Relaxed structures: Fddd Ag2SO4(011) on F-43m InP(110)

1 cell of Ag2SO4(011) on 2 of InP(110), with [100] along [001]; the film is strained by +2.8% and +1.9% in the plane and −4.3% along its normal. The learned potential PET-MAD placed the film on the substrate, for up to three pairs of terminations. DFT then relaxed up to 6 Å on each side of the interface, with the rest of the substrate held and the rest of the film rigid, and the same atoms of each slab alone.

The strained slab of Fddd Ag2SO4(011) alone (20 Ag, 40 O and 10 S atoms), relaxed in r2SCAN+rVV10:
70
Lattice="0 5.886 0 -8.3241 0 0 0 0 30.72" pbc="T T F"
O -4.366 0.734 6.59
O -0.218 0.894 6.586
Ag -1.047 2.873 7.005
Ag -5.194 4.634 6.993
O -5.714 2.537 7.527
O -1.564 4.976 7.527
S -4.523 1.651 7.732
S -0.358 5.847 7.716
O -7.483 4.975 7.824
O -3.315 2.508 7.88
O -0.504 0.724 9
O -4.705 0.871 8.999
Ag -7.412 2.819 9.152
Ag -3.259 4.689 9.152
Ag -2.372 1.585 10.148
Ag -6.558 5.846 10.15
O -0.996 3.614 10.361
O -5.156 3.852 10.364
O -6.472 2.128 11.431
O -2.355 5.293 11.443
S -5.272 2.99 11.575
S -1.129 4.459 11.58
O -4.048 2.154 11.712
O -8.25 5.319 11.725
O -1.232 3.597 12.784
O -5.406 3.838 12.785
Ag -4.132 0.031 12.906
Ag -8.284 1.553 12.893
Ag -3.164 2.951 14.046
Ag -7.319 4.479 14.034
O -6.045 0.67 14.152
O -1.893 0.91 14.155
O -7.406 2.35 15.227
O -3.199 5.071 15.215
S -2 0.047 15.359
S -6.18 1.516 15.364
O -4.977 2.376 15.509
O -0.775 5.097 15.495
O -6.284 0.654 16.568
O -2.133 0.895 16.569
Ag -0.859 2.974 16.69
Ag -5.011 4.496 16.677
Ag -8.215 0.008 17.829
Ag -4.046 1.536 17.817
O -2.772 3.613 17.936
O -6.945 3.853 17.939
O -8.251 2.128 18.999
O -4.133 5.293 19.011
S -7.051 2.99 19.142
S -2.908 4.459 19.148
O -5.826 2.154 19.279
O -1.705 5.319 19.293
O -3.024 3.597 20.354
O -7.184 3.836 20.358
Ag -1.659 1.597 20.56
Ag -5.823 5.863 20.575
Ag -4.925 2.746 21.584
Ag -0.768 4.675 21.581
O -3.511 0.663 21.736
O -7.684 0.869 21.724
O -0.71 2.495 22.902
O -4.868 4.921 22.908
S -7.841 1.616 23.013
S -3.672 5.797 23.021
O -6.637 2.483 23.226
O -2.471 4.924 23.229
Ag -3.002 2.833 23.741
Ag -7.164 4.579 23.732
O -7.998 0.668 24.128
O -3.825 0.854 24.14
